Relaxed point defects in MgHfMnO4 (P4122)

Each is one defect in a periodic cell, named by the atoms that it adds and removes. Nearby atoms may have rearranged, and its site needn't be the most stable one. Unless it was free, the lattice is the bulk crystal's, which may come from another functional.

One O vacancy (Hf16Mg16Mn16O63), relaxed in r2SCAN+U:
111
Lattice="-6.2261 -6.2261 8.7525 -6.2261 6.2261 8.7525 -6.2261 6.2261 -8.7525" pbc="T T T"
Mg -7.681 6.23 -6.564
O -6.349 4.654 -6.467
O -7.813 3.279 -4.483
O -7.799 6.111 -4.472
Hf -9.34 4.795 -4.373
Mg -6.229 4.774 -4.375
O -4.64 3.28 -4.269
O -9.498 4.642 -2.291
O -6.112 4.651 -2.286
Hf -4.788 3.117 -2.178
O -9.505 1.581 -2.085
O -6.104 1.569 -2.1
O -3.275 1.581 -2.088
O -9.503 7.815 -2.076
Mn -7.773 4.664 -1.07
O -10.888 0.115 -0.097
O -4.652 0.111 -0.106
O -10.863 2.947 -0.106
O -4.637 2.953 -0.108
O -10.879 6.345 -0.092
O -10.872 9.178 -0.095
Hf -9.344 1.424 -0.017
Mg -6.224 1.443 -0.012
Hf -3.119 1.442 -0.001
Hf -9.345 7.671 0.003
O -7.801 0.109 0.092
O -1.577 0.119 0.098
O -7.816 2.929 0.098
O -7.803 6.363 0.083
Mn -10.887 4.663 1.092
Mn -10.897 10.895 1.102
Mn -4.879 4.645 1.211
O -12.58 1.579 2.091
O -9.176 1.587 2.076
O -6.353 1.559 2.083
O -2.954 1.583 2.079
O -12.573 7.799 2.095
O -9.172 7.81 2.085
Mg -7.68 -0.016 2.18
Hf -13.909 3.122 2.179
Hf -7.675 3.075 2.171
Mg -13.905 6.223 2.189
Mg -7.674 6.238 2.17
Hf -13.895 9.339 2.186
O -9.175 -1.579 2.294
O -6.341 -1.572 2.283
O -2.952 -1.584 2.297
O -9.125 4.638 2.274
O -12.568 4.65 2.28
Mn -10.909 1.554 3.279
Mn -4.674 1.585 3.276
Mn -10.894 7.797 3.281
O -7.755 3.29 4.23
O -7.809 -2.945 4.268
O -7.8 -0.111 4.276
O -14.035 3.279 4.267
O -14.021 6.105 4.278
O -7.773 6.106 4.26
Hf -9.341 -1.434 4.379
Mg -6.224 -1.442 4.374
Mg -12.447 4.77 4.369
Hf -9.325 4.794 4.367
Mg -6.215 4.776 4.418
O -4.642 -2.947 4.484
O -10.882 -0.117 4.474
O -4.652 -0.107 4.47
O -10.837 3.273 4.472
O -4.636 3.277 4.505
O -10.862 6.102 4.456
Mn -14.013 1.563 5.471
Mn -7.778 1.563 5.471
Mn -14.012 7.789 5.464
O -9.48 4.635 6.439
O -9.502 -1.583 6.454
O -6.109 -1.568 6.468
O -15.725 4.645 6.46
O -12.316 4.648 6.455
O -6.109 4.656 6.482
Hf -4.791 -3.106 6.563
Mg -11.003 -0.01 6.574
Mg -4.774 0.005 6.565
Hf -10.997 3.104 6.56
Hf -4.782 3.119 6.578
Mg -10.993 6.227 6.555
O -6.109 -4.649 6.661
O -12.326 1.574 6.655
O -9.494 1.572 6.676
O -6.107 1.578 6.664
Mn -14 4.661 7.645
Mn -7.793 -1.563 7.662
Mn -7.787 4.66 7.677
O -10.863 2.943 8.639
O -10.884 0.091 8.675
Mg -12.449 1.45 8.748
Mg -6.233 -4.773 8.754
Hf -9.35 1.406 8.765
Mg -6.232 1.45 8.755
O -7.807 -3.282 8.854
O -7.793 0.113 8.854
O -7.817 2.939 8.863
O -14.038 2.956 8.859
Mn -10.888 4.661 9.843
O -12.569 1.582 10.839
O -9.177 1.58 10.84
Hf -13.888 3.118 10.939
O -9.2 -1.59 11.043
Mn -10.896 1.551 12.035
Hf -9.34 -1.436 13.12
O -10.88 -0.114 13.244
Mn -14.01 1.563 14.219
Mg -11.003 0.002 15.321
